Relaxed structures from a DFT study of W on In's site in InAl7N8 (Cm)

They can include metastable forms and reference structures, such as a clean host or a free molecule. Learned potentials proposed many of the starting structures, and made any amorphous part.

A periodic cell (Al28In3N32W, charge -1, atomic moments summing to 3 μB), relaxed in r2SCAN:
64
Lattice="-5.0701 6.3149 5.4776 5.0701 6.3149 -5.4776 -5.1002 6.3149 -5.4806" pbc="T T T"
Al 0.011 11.082 -8.203
N -0.692 9.493 -7.409
Al -2.582 9.48 -7.289
Al -2.492 12.621 -7.28
Al -2.574 15.769 -7.311
N -0.58 12.625 -7.232
N -2.916 6.362 -5.502
N 2.137 9.456 -5.452
In -5.061 12.641 -5.468
Al -5.062 15.863 -5.467
Al -0.055 6.315 -5.444
N 1.896 6.305 -5.437
Al -5.086 9.437 -5.444
N -3.129 9.485 -5.433
In 0.024 9.496 -5.446
N -2.948 12.62 -5.446
N -3.095 15.744 -5.449
W -4.972 18.719 -5.391
N -0.648 7.79 -4.458
N -5.722 7.938 -4.533
Al -2.533 7.898 -4.513
Al 2.577 7.866 -4.528
N -5.713 10.925 -4.476
Al -2.503 11.055 -4.488
Al -2.508 14.192 -4.497
N -5.713 14.351 -4.475
N -0.623 11.172 -4.382
N -5.851 17.213 -4.391
Al -5.065 7.833 -2.783
N -3.137 4.697 -2.673
Al -0.022 4.751 -2.713
N 1.889 4.754 -2.683
N -3.153 7.906 -2.702
Al 0.003 7.87 -2.719
N 1.926 7.858 -2.711
Al -5.071 11.019 -2.729
N -3.153 11.038 -2.687
Al -5.079 14.248 -2.721
N -3.164 14.222 -2.695
Al 0.032 11.092 -2.589
N -5.759 9.434 -1.999
N -0.693 6.315 -1.945
N -0.693 12.688 -1.86
Al -2.47 3.143 -1.804
N -0.554 3.164 -1.805
Al -2.578 6.31 -1.815
N -0.578 9.437 -1.817
Al -2.485 9.462 -1.809
Al -7.564 12.629 -1.841
N -5.64 12.627 -1.838
Al -2.58 12.639 -1.792
N -3.111 6.314 0.047
In -5.096 9.456 -0.019
N -2.981 9.47 0.013
Al -5.069 6.31 0.086
Al -7.658 11.072 0.948
Al -2.493 4.72 0.961
Al -2.496 7.913 0.958
Al -2.593 11.043 0.978
N -5.742 11.154 1.016
N -5.7 7.777 1.055
N -3.115 4.741 2.762
Al -5.055 7.883 2.8
N -3.136 7.888 2.766

A periodic cell (Al56In7N64W, charge +3), relaxed in r2SCAN:
128
Lattice="-10.1702 -6.3149 -0.003 10.1702 -6.3149 0.003 0.0301 -6.3149 10.9582" pbc="T T T"
In -5.079 -9.456 -0.002
N -2.947 -9.483 0.016
N 1.92 -9.472 0.024
N -8.332 -6.314 0.006
Al -5.097 -6.315 0.032
N -3.158 -6.315 0.029
In 0.013 -6.315 0.002
N 2.126 -6.315 0.007
Al 5.023 -6.315 0.035
N 7.018 -6.315 0.031
W 10.129 -6.315 0.019
In -5.079 -3.174 -0.002
N 1.92 -3.158 0.024
N -2.947 -3.147 0.016
N -0.605 -11.094 0.924
N -0.605 -1.536 0.924
Al -2.632 -11.056 0.96
Al 2.529 -10.985 0.997
Al -7.641 -7.96 0.995
N -0.655 -8.029 1.014
Al -2.537 -7.892 0.963
Al 2.558 -7.88 0.967
Al 7.538 -7.889 0.963
N -5.794 -7.76 0.998
N 4.44 -7.791 1.016
N -5.794 -4.87 0.998
N 4.44 -4.839 1.016
Al -2.536 -4.738 0.963
Al 2.558 -4.75 0.967
N -0.655 -4.601 1.013
Al 0.007 -14.213 2.826
N -3.168 -11.071 2.759
Al 5.063 -11.074 2.757
Al 0.008 -11.046 2.826
N 1.891 -11.034 2.768
N -8.279 -7.911 2.765
Al -5.107 -7.871 2.754
N -3.191 -7.876 2.753
Al -0.002 -7.907 2.759
N 1.908 -7.912 2.763
Al 5.068 -7.877 2.768
N 7.003 -7.873 2.762
N -3.191 -4.753 2.753
Al 5.068 -4.753 2.768
Al -0.002 -4.722 2.759
N 1.909 -4.718 2.764
N -0.719 -9.483 3.493
N -5.803 -6.315 3.519
N 4.378 -6.315 3.526
N -0.72 -3.147 3.493
Al -2.509 -12.629 3.67
N -0.583 -12.63 3.663
Al 2.495 -12.63 3.672
Al -7.576 -9.486 3.666
N -5.66 -9.469 3.66
Al -2.614 -9.464 3.653
Al 2.594 -9.459 3.669
N 4.51 -9.475 3.663
Al 7.556 -9.481 3.656
Al -2.506 -6.315 3.651
N -0.579 -6.315 3.663
Al 2.489 -6.315 3.658
In -5.07 -12.63 5.481
N -2.959 -12.63 5.489
Al -0.013 -12.63 5.535
N 1.933 -12.63 5.505
N -8.057 -9.471 5.484
Al -5.095 -9.47 5.516
N -3.14 -9.47 5.505
In 0.003 -9.465 5.474
N 2.113 -9.474 5.487
Al 5.076 -9.474 5.519
N 7.03 -9.474 5.508
In -5.069 -6.315 5.474
N -2.956 -6.315 5.482
Al -0.008 -6.315 5.515
N 1.938 -6.315 5.509
In 0.003 -3.166 5.474
Al -2.532 -14.206 6.436
Al 2.561 -14.209 6.433
Al -2.532 -11.053 6.436
Al 2.561 -11.051 6.433
Al 7.636 -11.056 6.43
Al -7.604 -11.046 6.414
Al -2.534 -7.888 6.428
Al 2.566 -7.899 6.417
N -0.651 -14.103 6.493
N -0.651 -11.156 6.492
N -5.734 -10.937 6.496
N 4.44 -10.938 6.495
N -5.731 -8.007 6.493
N 4.436 -8.007 6.499
N -0.651 -7.764 6.523
N -0.652 -4.866 6.523
Al 0.037 -17.315 8.217
Al 0.012 -14.175 8.226
N 1.923 -14.191 8.246
N -8.25 -11.063 8.245
Al 0.012 -11.085 8.225
N 1.923 -11.069 8.246
Al -5.084 -11.032 8.234
Al 5.089 -11.031 8.231
Al -5.081 -7.913 8.228
Al 0.037 -7.945 8.217
N 1.921 -7.882 8.248
Al 5.086 -7.913 8.237
N -3.171 -14.223 8.25
N -3.171 -11.037 8.25
N 7.026 -11.038 8.254
N -3.144 -7.906 8.252
N -0.692 -12.63 9.011
N -5.768 -9.471 9.007
N 4.402 -9.474 9.01
Al -2.487 -15.776 9.129
N -0.56 -15.784 9.144
Al 2.524 -15.771 9.124
Al -7.57 -12.63 9.052
Al -2.579 -12.63 9.132
Al 2.614 -12.63 9.128
N 4.544 -12.63 9.144
Al 7.492 -12.629 9.141
Al -2.487 -9.484 9.129
N -0.56 -9.476 9.143
Al 2.524 -9.489 9.124
N -5.685 -12.629 9.165
N -0.62 -6.315 9.197
Al 0.034 -15.732 10.944
Al 0.034 -9.527 10.943

A periodic cell (Al56In7N64W, charge +1, atomic moments summing to 1.8 μB), relaxed in r2SCAN:
128
Lattice="-10.1702 -6.3149 -0.003 10.1702 -6.3149 0.003 0.0301 -6.3149 10.9582" pbc="T T T"
In -5.083 -9.457 0.003
N -2.96 -9.474 0.013
N 1.931 -9.467 0.026
Al -0.001 -9.45 0.022
N -8.241 -6.315 0.015
Al -5.107 -6.315 0.036
N -3.159 -6.315 0.03
In 0.015 -6.316 0.001
N 2.128 -6.315 0.009
Al 5.071 -6.314 0.037
N 7.066 -6.315 0.029
In -5.083 -3.173 0.003
N -2.96 -3.156 0.014
Al -0.001 -3.18 0.021
N 1.931 -3.163 0.026
Al 2.506 -11.052 0.96
Al -2.555 -11.039 0.965
N -0.623 -10.992 0.982
N -0.656 -8.015 1.014
Al -7.664 -7.893 0.956
Al -2.534 -7.891 0.958
Al 2.562 -7.888 0.961
Al 7.615 -7.906 0.968
N -5.784 -7.765 1.006
N 4.445 -7.781 1.013
N -5.784 -4.865 1.005
N 4.445 -4.848 1.013
Al -2.534 -4.739 0.958
Al 2.562 -4.742 0.961
N -0.656 -4.615 1.013
N -0.623 -1.637 0.981
Al 0.006 -14.222 2.782
N -3.167 -11.069 2.762
Al 5.062 -11.073 2.753
Al 0.006 -11.037 2.781
N 1.903 -11.031 2.772
N -8.267 -7.914 2.769
Al -5.108 -7.872 2.75
N -3.189 -7.875 2.756
Al -0.002 -7.909 2.755
N 1.913 -7.91 2.764
Al 5.082 -7.876 2.76
N 7.004 -7.876 2.766
N -3.189 -4.755 2.756
Al 5.081 -4.753 2.76
Al -0.002 -4.72 2.754
N 1.913 -4.72 2.765
N -0.711 -9.476 3.509
N -5.8 -6.315 3.525
N 4.386 -6.315 3.525
N -0.711 -3.154 3.509
Al -2.497 -6.315 3.648
Al -2.492 -12.629 3.66
N -0.571 -12.629 3.665
Al 2.489 -12.63 3.661
Al -7.572 -9.477 3.655
N -5.653 -9.473 3.662
Al -2.603 -9.466 3.652
Al 2.598 -9.467 3.658
N 4.517 -9.471 3.664
Al 7.567 -9.479 3.655
N -0.572 -6.315 3.662
Al 2.496 -6.315 3.656
In -5.062 -12.63 5.48
N -2.949 -12.63 5.486
Al -0.006 -12.63 5.526
N 1.944 -12.63 5.509
N -8.041 -9.473 5.484
Al -5.092 -9.472 5.516
N -3.138 -9.471 5.504
In 0.017 -9.471 5.475
N 2.13 -9.472 5.486
Al 5.079 -9.473 5.519
N 7.032 -9.473 5.507
In -5.063 -6.315 5.475
N -2.952 -6.315 5.481
Al -0.007 -6.315 5.514
N 1.944 -6.315 5.507
In 0.017 -3.16 5.475
Al -2.526 -14.207 6.438
Al 2.566 -14.21 6.437
Al -2.526 -11.052 6.438
Al 7.646 -11.053 6.432
Al -7.603 -11.05 6.429
Al 2.567 -11.05 6.436
Al -2.524 -7.892 6.429
Al 2.567 -7.895 6.432
N -0.645 -14.099 6.497
N -0.646 -11.161 6.497
N -5.728 -10.938 6.496
N 4.446 -10.938 6.498
N -5.725 -8.007 6.495
N 4.442 -8.007 6.499
N -0.645 -7.774 6.504
N -0.645 -4.856 6.505
Al 0.026 -17.357 8.227
N -3.168 -14.223 8.249
Al 0.014 -14.184 8.235
N 1.929 -14.191 8.246
N -8.247 -11.065 8.242
Al 0.014 -11.076 8.235
N 1.929 -11.069 8.246
Al -5.087 -11.036 8.241
N -3.168 -11.037 8.25
Al 5.098 -11.031 8.237
N 7.02 -11.034 8.247
Al -5.072 -7.913 8.234
N -3.15 -7.911 8.244
Al 0.026 -7.902 8.226
N 1.923 -7.88 8.245
Al 5.083 -7.908 8.244
N -0.691 -12.63 9.008
N -5.771 -9.47 9.006
N 4.399 -9.475 9.009
Al -2.48 -15.782 9.135
N -0.555 -15.786 9.146
Al 2.515 -15.782 9.132
Al -7.601 -12.63 9.139
Al -2.579 -12.63 9.136
Al 2.619 -12.63 9.135
N 4.548 -12.629 9.149
Al 7.567 -12.63 9.12
Al -2.48 -9.478 9.135
N -0.555 -9.473 9.145
Al 2.515 -9.478 9.131
N -0.662 -6.315 9.065
N -5.677 -12.63 9.161
W 10.079 -12.63 10.956

A periodic cell (Al56In7N64W, charge -1, atomic moments summing to 3 μB), relaxed in r2SCAN:
128
Lattice="-10.1702 -6.3149 -0.003 10.1702 -6.3149 0.003 0.0301 -6.3149 10.9582" pbc="T T T"
Al -0.008 -9.584 0.006
In -5.076 -9.474 -0.002
N -2.961 -9.489 0.007
N 1.949 -9.468 0.026
Al -5.116 -6.315 0.036
N -3.149 -6.315 0.03
In -0.006 -6.315 0.009
N 2.113 -6.315 0.006
Al 5.047 -6.315 0.042
N 6.991 -6.315 0.025
In -5.075 -3.156 -0.002
N 1.949 -3.162 0.027
N -2.96 -3.14 0.008
Al -0.007 -3.046 0.006
N -8.044 -6.315 0.056
Al -2.517 -7.91 0.948
Al -2.517 -4.72 0.949
Al -2.523 -11.072 0.957
N -0.653 -11.044 1.025
Al 2.538 -11.045 0.961
N -0.639 -8.054 0.993
Al -7.631 -7.899 0.958
Al 2.541 -7.893 0.952
Al 7.647 -7.872 0.961
N -5.741 -7.784 1.018
N 4.421 -7.781 1.018
N -5.741 -4.846 1.018
N 4.421 -4.849 1.018
Al 2.541 -4.736 0.953
N -0.638 -4.576 0.994
N -0.653 -1.586 1.025
Al -0.007 -7.926 2.743
Al -0.007 -4.704 2.744
Al -0.008 -14.201 2.757
N -3.179 -11.075 2.766
Al -0.009 -11.058 2.756
N 1.909 -11.034 2.772
N -8.261 -7.911 2.769
Al -5.083 -7.875 2.754
N -3.166 -7.879 2.76
N 1.909 -7.914 2.763
Al 5.077 -7.875 2.757
N 6.991 -7.87 2.77
Al -5.084 -4.755 2.754
N -3.166 -4.751 2.76
Al 5.077 -4.755 2.757
N 1.909 -4.716 2.763
N -0.704 -9.484 3.52
N -5.786 -6.315 3.523
N 4.372 -6.315 3.521
N -0.704 -3.145 3.52
Al -7.577 -9.469 3.649
Al 2.481 -6.315 3.65
Al -2.489 -12.63 3.664
N -0.573 -12.63 3.693
Al 2.493 -12.63 3.655
N -5.653 -9.471 3.661
Al -2.59 -9.478 3.65
Al 2.593 -9.476 3.651
N 4.518 -9.473 3.663
Al 7.58 -9.467 3.654
Al -2.482 -6.315 3.652
N -0.564 -6.315 3.656
N -2.952 -12.63 5.493
Al -0.007 -12.629 5.525
N 1.945 -12.63 5.508
N -8.035 -9.469 5.475
Al -5.084 -9.469 5.51
N -3.132 -9.469 5.505
In 0.021 -9.466 5.483
N 2.136 -9.477 5.477
Al 5.086 -9.475 5.513
N 7.038 -9.475 5.508
In -5.05 -6.315 5.476
N -2.937 -6.315 5.489
Al -0.004 -6.315 5.533
N 1.95 -6.315 5.5
In 5.11 -6.315 5.472
In 0.022 -3.164 5.483
Al -2.522 -14.207 6.441
Al 2.558 -14.211 6.434
Al -2.523 -11.052 6.441
Al 7.669 -11.052 6.449
Al -7.599 -11.046 6.42
Al 2.559 -11.049 6.434
Al -2.501 -7.892 6.445
Al 2.571 -7.899 6.423
N -0.644 -14.096 6.493
N -0.645 -11.163 6.494
N -5.719 -10.935 6.482
N 4.437 -10.939 6.486
N -5.734 -8.005 6.483
N 4.451 -8.009 6.485
N -0.623 -7.782 6.523
N -0.624 -4.847 6.523
N -3.178 -14.218 8.244
Al 0 -14.187 8.238
N 1.92 -14.189 8.242
N -8.218 -11.053 8.208
Al 0 -11.072 8.238
N 1.92 -11.07 8.242
Al -5.096 -11.042 8.237
N -3.178 -11.041 8.244
Al 5.077 -11.026 8.23
N 6.979 -11.022 8.237
Al -5.093 -7.918 8.227
N -3.191 -7.923 8.233
N 1.952 -7.892 8.211
Al 5.074 -7.903 8.239
Al 0.027 -17.384 8.315
Al 0.028 -7.875 8.315
N -0.812 -6.315 8.938
N -0.695 -12.63 9.006
N -5.778 -9.473 9.002
N 4.392 -9.471 9.005
Al -2.486 -15.782 9.127
N -0.582 -15.756 9.128
Al 2.505 -15.791 9.13
N -5.665 -12.63 9.15
Al -2.582 -12.63 9.134
Al 2.6 -12.63 9.133
N 4.524 -12.63 9.142
Al 7.514 -12.63 9.121
Al -2.486 -9.476 9.127
N -0.582 -9.504 9.128
Al 2.505 -9.469 9.13
Al -7.629 -12.63 9.154
W 0.106 -6.315 10.733

A periodic cell (Al56In7N64W, atomic moments summing to 2.4 μB), relaxed in r2SCAN:
128
Lattice="-10.1702 -6.3149 -0.003 10.1702 -6.3149 0.003 0.0301 -6.3149 10.9582" pbc="T T T"
In -5.066 -9.478 0.005
N -2.948 -9.485 0.014
Al -0.02 -9.506 0.035
N 1.931 -9.471 0.028
N -8.112 -6.296 0.021
Al -5.101 -6.316 0.038
N -3.147 -6.312 0.032
In 0.004 -6.302 0.007
N 2.12 -6.32 0.009
Al 5.054 -6.317 0.041
N 7.007 -6.319 0.029
In -5.083 -3.167 0.001
N 1.96 -3.178 0.03
N -2.967 -3.146 0.014
Al -2.495 -11.073 0.948
Al -7.632 -7.909 0.944
N -0.603 -11.045 0.958
Al 2.525 -11.038 0.969
N -0.645 -8.02 1.01
Al -2.523 -7.9 0.957
Al 2.546 -7.893 0.957
Al 7.593 -7.883 0.977
N -5.751 -7.778 1.009
N 4.428 -7.786 1.019
N -5.761 -4.859 1.012
N 4.435 -4.854 1.021
Al -2.517 -4.723 0.955
Al 2.557 -4.747 0.96
N -0.638 -4.578 0.998
N -0.688 -1.623 1.049
Al -0.005 -11.052 2.735
Al -0.002 -4.709 2.746
Al -0.009 -14.21 2.792
N -3.161 -11.073 2.757
N 1.91 -11.034 2.773
N -8.266 -7.915 2.76
Al -5.091 -7.878 2.752
N -3.174 -7.879 2.762
Al -0.001 -7.917 2.755
N 1.913 -7.914 2.766
Al 5.068 -7.878 2.766
N 6.982 -7.876 2.781
Al -5.096 -4.758 2.752
N -3.176 -4.756 2.76
Al 5.09 -4.758 2.758
N 1.912 -4.72 2.767
N -0.698 -9.483 3.515
N -5.789 -6.32 3.524
N 4.379 -6.313 3.528
N -0.71 -3.153 3.522
Al -2.488 -12.629 3.66
N -0.57 -12.626 3.682
Al 2.493 -12.632 3.654
Al -7.57 -9.478 3.652
N -5.648 -9.475 3.663
Al -2.587 -9.475 3.65
Al 2.591 -9.475 3.66
N 4.513 -9.478 3.667
Al 7.569 -9.475 3.658
Al -2.485 -6.318 3.651
N -0.564 -6.314 3.664
Al 2.489 -6.315 3.654
In -5.061 -12.629 5.478
N -2.951 -12.63 5.489
Al -0.004 -12.627 5.522
N 1.948 -12.635 5.506
In -10.15 -9.473 5.476
N -8.038 -9.477 5.483
Al -5.085 -9.475 5.517
N -3.13 -9.47 5.508
In 0.014 -9.461 5.488
N 2.13 -9.476 5.485
Al 5.08 -9.476 5.517
N 7.032 -9.476 5.509
In -5.056 -6.319 5.477
N -2.943 -6.319 5.485
Al -0.004 -6.322 5.531
N 1.948 -6.317 5.505
Al -2.522 -14.207 6.438
Al 2.567 -14.213 6.434
Al -7.606 -11.055 6.432
Al -2.518 -11.054 6.439
Al 2.562 -11.051 6.434
Al 7.649 -11.054 6.437
Al -2.503 -7.89 6.448
Al 2.571 -7.901 6.428
N -0.642 -14.096 6.497
N -0.641 -11.166 6.493
N -5.729 -10.939 6.496
N 4.442 -10.941 6.494
N -5.725 -8.01 6.493
N 4.45 -8.009 6.493
N -0.625 -7.774 6.543
N -0.643 -4.85 6.502
Al 0.005 -17.349 8.237
N -3.164 -14.225 8.246
Al 0.012 -14.185 8.24
N 1.928 -14.195 8.243
N -8.253 -11.075 8.245
Al 0.006 -11.078 8.234
N 1.927 -11.073 8.244
Al -5.084 -11.039 8.239
N -3.172 -11.039 8.245
Al 5.09 -11.032 8.235
N 7.003 -11.028 8.241
Al -5.078 -7.915 8.236
N -3.161 -7.907 8.249
N 1.955 -7.891 8.225
Al 5.089 -7.912 8.24
Al 0.038 -7.878 8.324
N -0.691 -12.634 9.007
N -5.777 -9.475 9.004
N 4.405 -9.476 9.011
N -0.718 -6.261 9.044
Al -2.476 -15.785 9.135
N -0.556 -15.773 9.141
Al 2.506 -15.79 9.136
Al -7.58 -12.651 9.129
Al -2.578 -12.63 9.135
Al 2.608 -12.632 9.135
N 4.531 -12.631 9.145
Al 7.553 -12.617 9.139
Al -2.481 -9.479 9.133
N -0.581 -9.509 9.124
Al 2.519 -9.478 9.134
N -5.657 -12.631 9.153
W 0.089 -6.512 10.847
Al 0.037 -9.396 10.95

A periodic cell (Al56In7N64W, charge +2, atomic moments summing to 0.9 μB), relaxed in r2SCAN:
128
Lattice="-10.1702 -6.3149 -0.003 10.1702 -6.3149 0.003 0.0301 -6.3149 10.9582" pbc="T T T"
In -5.08 -9.458 0
N -2.953 -9.479 0.011
N 1.933 -9.468 0.026
N -8.275 -6.315 0.038
Al -5.1 -6.315 0.037
N -3.155 -6.315 0.025
N 2.13 -6.316 0.007
Al 5.046 -6.316 0.039
N 7.036 -6.316 0.035
W 10.105 -6.317 0.028
In -5.079 -3.172 0
N -2.952 -3.152 0.011
N 1.933 -3.163 0.026
N -0.595 -11.021 0.917
N -0.592 -1.609 0.92
Al -2.588 -11.049 0.957
Al 2.524 -11.018 0.99
N -0.653 -8.015 1.012
Al -7.647 -7.928 0.987
Al -2.533 -7.893 0.959
Al 2.562 -7.884 0.964
Al 7.583 -7.896 0.961
N -5.784 -7.766 1.003
N 4.443 -7.786 1.018
N -5.784 -4.864 1.003
N 4.443 -4.844 1.018
Al -2.533 -4.737 0.959
Al 2.562 -4.747 0.964
N -0.652 -4.615 1.012
Al 0.002 -14.223 2.796
N -3.165 -11.069 2.755
Al 5.065 -11.074 2.757
Al 0.001 -11.037 2.793
N 1.894 -11.029 2.774
N -8.276 -7.916 2.772
Al -5.105 -7.871 2.754
N -3.187 -7.875 2.754
Al 0 -7.907 2.756
N 1.912 -7.91 2.763
Al 5.075 -7.876 2.767
N 7.005 -7.875 2.758
N -3.187 -4.754 2.754
Al 5.075 -4.754 2.766
Al 0 -4.724 2.756
N 1.912 -4.72 2.764
N -0.717 -9.477 3.499
N -5.805 -6.315 3.52
N 4.38 -6.315 3.526
N -0.717 -3.154 3.499
N -0.581 -12.629 3.645
Al -2.503 -12.629 3.661
Al 2.487 -12.63 3.667
Al -7.578 -9.485 3.666
N -5.659 -9.471 3.66
Al -2.61 -9.466 3.652
Al 2.592 -9.461 3.668
N 4.511 -9.474 3.663
Al 7.561 -9.479 3.655
Al -2.505 -6.315 3.653
N -0.579 -6.315 3.664
Al 2.49 -6.315 3.659
In -5.07 -12.63 5.481
N -2.959 -12.63 5.483
Al -0.014 -12.629 5.517
N 1.933 -12.63 5.507
N -8.051 -9.475 5.489
Al -5.096 -9.472 5.516
N -3.142 -9.471 5.505
In 0.007 -9.463 5.472
N 2.119 -9.47 5.492
Al 5.074 -9.472 5.519
N 7.029 -9.473 5.507
In -5.07 -6.315 5.474
N -2.957 -6.314 5.485
Al -0.008 -6.314 5.517
N 1.94 -6.315 5.51
In 0.008 -3.166 5.473
Al -2.528 -14.205 6.434
Al 2.561 -14.209 6.434
Al -7.609 -11.051 6.43
Al -2.529 -11.054 6.434
Al 2.561 -11.05 6.434
Al 7.639 -11.053 6.435
Al -2.531 -7.89 6.432
Al 2.561 -7.894 6.433
N -0.647 -14.099 6.485
N -0.648 -11.159 6.485
N -5.734 -10.938 6.497
N 4.44 -10.937 6.495
N -5.73 -8.007 6.492
N 4.436 -8.006 6.5
N -0.65 -7.768 6.516
N -0.65 -4.86 6.516
Al 0.025 -17.347 8.232
N -3.172 -14.223 8.246
Al 0.01 -14.182 8.222
N 1.924 -14.188 8.245
Al 0.011 -11.077 8.221
N 1.924 -11.071 8.245
Al -5.089 -11.037 8.238
N -3.172 -11.036 8.247
Al 5.089 -11.031 8.234
Al -5.081 -7.914 8.23
N -3.155 -7.909 8.248
Al 0.023 -7.911 8.231
Al 5.082 -7.908 8.241
N -8.252 -11.066 8.254
N 7.015 -11.036 8.251
N 1.917 -7.879 8.257
N -0.689 -12.63 9.001
N -5.771 -9.472 9.006
N 4.398 -9.473 9.009
Al -2.482 -15.779 9.127
N -0.557 -15.782 9.138
Al 2.517 -15.775 9.129
Al -7.592 -12.631 9.112
Al -2.578 -12.63 9.126
Al 2.618 -12.63 9.13
N 4.547 -12.63 9.148
Al 7.529 -12.63 9.135
Al -2.481 -9.48 9.127
N -0.557 -9.477 9.138
Al 2.517 -9.485 9.129
N -5.682 -12.63 9.168
N -0.675 -6.312 9.151
Al 0.039 -9.523 10.95
Al 0.038 -15.737 10.951
In 0.048 -12.631 10.953

A periodic cell (Al28In3N32W, charge +3), relaxed in HSE06:
64
Lattice="-5.0701 6.3149 5.4776 5.0701 6.3149 -5.4776 -5.1002 6.3149 -5.4806" pbc="T T T"
Al -0.002 11.056 -8.141
N -0.721 9.496 -7.458
Al -2.607 9.486 -7.318
Al -2.525 12.63 -7.3
N -0.595 12.63 -7.288
Al -2.607 15.773 -7.318
N -3.247 6.315 -5.473
Al -0.056 6.315 -5.453
N 1.911 6.315 -5.451
W 5.056 6.314 -5.463
Al -5.08 9.528 -5.497
N -3.162 9.482 -5.459
In -0.012 9.482 -5.487
N 2.114 9.454 -5.462
In -5.091 12.63 -5.477
N -2.985 12.63 -5.476
Al -5.08 15.732 -5.497
N -3.161 15.778 -5.459
Al -0.016 12.63 -5.42
N -5.681 7.841 -4.572
N -5.681 17.418 -4.571
N -0.707 7.78 -4.493
Al 2.459 7.885 -4.528
Al -2.56 7.965 -4.488
N -5.743 10.915 -4.468
Al -2.543 11.073 -4.52
Al -2.543 14.186 -4.52
N -5.743 14.345 -4.468
N -0.66 11.17 -4.435
N -3.186 4.715 -2.71
Al -0.027 4.772 -2.738
N 1.907 4.757 -2.733
Al -5.072 7.889 -2.663
N -3.186 7.915 -2.71
Al -0.027 7.858 -2.738
N 1.907 7.873 -2.733
Al -5.1 11.024 -2.725
N -3.169 11.047 -2.703
Al 0.023 11.001 -2.735
Al -5.1 14.235 -2.725
N -3.169 14.212 -2.703
N -0.709 6.315 -1.954
N -5.791 9.448 -1.98
Al -7.591 12.63 -1.909
Al -2.499 3.148 -1.817
N -0.576 3.166 -1.821
Al -2.589 6.315 -1.815
Al -2.499 9.482 -1.817
N -0.576 9.464 -1.821
N -5.696 12.63 -1.812
Al -2.682 12.63 -1.814
N -0.629 12.63 -1.746
N -3.139 6.315 0.031
In -5.082 9.463 -0.01
N -2.956 9.491 0.015
Al -2.524 4.729 0.944
Al -2.524 7.901 0.944
Al -2.611 11.06 0.95
N -5.73 7.774 1.042
Al -7.63 10.98 0.99
N -5.777 11.165 0.985
Al -5.047 7.943 2.743
N -3.162 4.746 2.766
N -3.162 7.883 2.766

A periodic cell (Al28In3N32W, charge +2, net moment 1 μB), relaxed in HSE06:
64
Lattice="-5.0701 6.3149 5.4776 5.0701 6.3149 -5.4776 -5.1002 6.3149 -5.4806" pbc="T T T"
Al -0.003 11.044 -8.172
N -0.717 9.489 -7.459
Al -2.604 9.48 -7.315
Al -2.515 12.63 -7.306
N -0.587 12.63 -7.309
Al -2.604 15.78 -7.315
W 5.04 6.315 -5.454
Al -5.074 9.523 -5.491
N -3.147 9.48 -5.46
In -0.002 9.481 -5.489
N 2.121 9.463 -5.464
In -5.082 12.63 -5.485
N -2.973 12.63 -5.48
Al -5.075 15.737 -5.491
N -3.147 15.779 -5.459
N -3.189 6.315 -5.446
Al -0.027 6.315 -5.449
N 1.947 6.315 -5.447
N -5.667 7.907 -4.578
N -5.667 17.352 -4.578
N -0.688 7.779 -4.494
Al -2.555 7.928 -4.5
Al 2.504 7.896 -4.528
N -5.74 10.927 -4.471
Al -2.537 11.066 -4.523
Al -2.537 14.194 -4.523
N -5.74 14.332 -4.471
N -0.655 11.171 -4.447
N -3.18 4.714 -2.71
Al -0.015 4.764 -2.743
N 1.918 4.755 -2.733
Al -5.073 7.901 -2.695
N -3.18 7.915 -2.71
Al -0.015 7.865 -2.743
N 1.918 7.875 -2.733
Al -5.096 11.032 -2.726
N -3.17 11.042 -2.708
Al 0.014 11.036 -2.727
Al -5.096 14.227 -2.726
N -3.17 14.217 -2.708
N -0.701 6.315 -1.962
N -5.787 9.456 -1.981
Al -7.598 12.63 -1.851
Al -2.492 3.152 -1.822
N -0.567 3.164 -1.828
Al -2.586 6.315 -1.82
Al -2.492 9.478 -1.822
N -0.567 9.465 -1.828
N -5.682 12.63 -1.804
Al -2.642 12.63 -1.825
N -0.674 12.63 -1.792
Al -5.085 6.315 0.044
N -3.137 6.315 0.026
In -5.072 9.464 -0.012
N -2.949 9.482 0.014
Al -2.566 11.048 0.95
Al -2.521 4.736 0.952
N -5.725 7.774 1.03
Al -2.521 7.893 0.952
Al -7.625 11.016 0.978
N -5.758 11.165 0.984
N -3.161 4.754 2.773
Al -5.056 7.908 2.75
N -3.161 7.876 2.773

A periodic cell (Al28In3N32W, charge +1, net moment 2 μB), relaxed in HSE06:
64
Lattice="-5.0701 6.3149 5.4776 5.0701 6.3149 -5.4776 -5.1002 6.3149 -5.4806" pbc="T T T"
Al -0.01 11.036 -8.181
N -0.727 9.48 -7.445
Al -2.616 9.476 -7.309
Al -2.518 12.63 -7.306
N -0.591 12.63 -7.302
Al -2.616 15.783 -7.309
N -3.162 6.315 -5.461
Al -5.092 9.497 -5.461
N -3.159 9.477 -5.455
In -0.008 9.471 -5.484
N 2.109 9.469 -5.467
In -5.084 12.63 -5.483
N -2.977 12.63 -5.475
Al -5.092 15.762 -5.461
N -3.159 15.782 -5.455
Al -0.024 6.315 -5.441
N 1.974 6.315 -5.45
Al -0.027 12.63 -5.439
N -0.69 7.777 -4.483
N -5.704 7.945 -4.509
Al -2.578 7.892 -4.525
Al 2.528 7.909 -4.517
N -5.748 10.935 -4.468
Al -2.544 11.057 -4.525
N -0.663 11.163 -4.46
Al -2.544 14.203 -4.525
N -5.748 14.325 -4.468
N -5.704 17.315 -4.509
N -3.18 4.716 -2.709
Al -0.025 4.76 -2.734
N 1.903 4.754 -2.724
Al -5.08 7.909 -2.704
N -3.18 7.914 -2.709
Al -0.025 7.87 -2.734
N 1.903 7.876 -2.723
Al -5.107 11.035 -2.721
N -3.181 11.04 -2.711
Al 0.006 11.045 -2.733
Al -5.107 14.224 -2.721
N -3.181 14.22 -2.711
N -0.709 6.315 -1.955
N -5.798 9.464 -1.967
N -0.676 12.63 -1.887
Al -2.498 3.154 -1.824
N -0.574 3.158 -1.817
Al -2.596 6.315 -1.823
Al -2.498 9.476 -1.824
N -0.574 9.472 -1.818
Al -7.619 12.63 -1.817
N -5.685 12.63 -1.798
Al -2.621 12.63 -1.84
N -3.147 6.315 0.027
In -5.078 9.473 -0.007
N -2.962 9.475 0.011
W -0.125 12.63 -0.008
Al -2.528 4.738 0.954
N -5.733 7.781 1.018
Al -2.529 7.892 0.954
Al -2.542 11.036 0.961
Al -7.648 11.052 0.953
N -5.76 11.167 0.995
Al -5.064 7.9 2.744
N -3.164 4.752 2.767
N -3.164 7.878 2.767
